Relaxed point defects in YMgCu4 (F-43m)

Each is one defect in a periodic cell, named by the atoms that it adds and removes. Nearby atoms may have rearranged, and its site needn't be the most stable one. Unless it was free, the lattice is the bulk crystal's, which may come from another functional.

One interstitial H atom (Cu8HMg2Y2), relaxed in r2SCAN with the lattice free:
13
Lattice="-3.646 0.0436 3.5896 3.646 0.0436 3.5896 0 7.1508 0.0875" pbc="T T T"
Cu -0.86 2.76 0.928
Mg 1.686 1.83 1.788
Mg -1.754 5.406 1.832
Cu -0.86 0.9 2.648
Cu 0.939 6.319 2.717
Cu -2.625 2.796 2.786
Y 0.03 3.634 3.695
Cu 1.021 0.909 4.379
Cu -2.707 4.536 4.536
Cu -0.878 6.313 4.492
H 0.039 1.874 5.378
Cu -0.878 4.586 6.351
Y 0.03 0.114 7.06
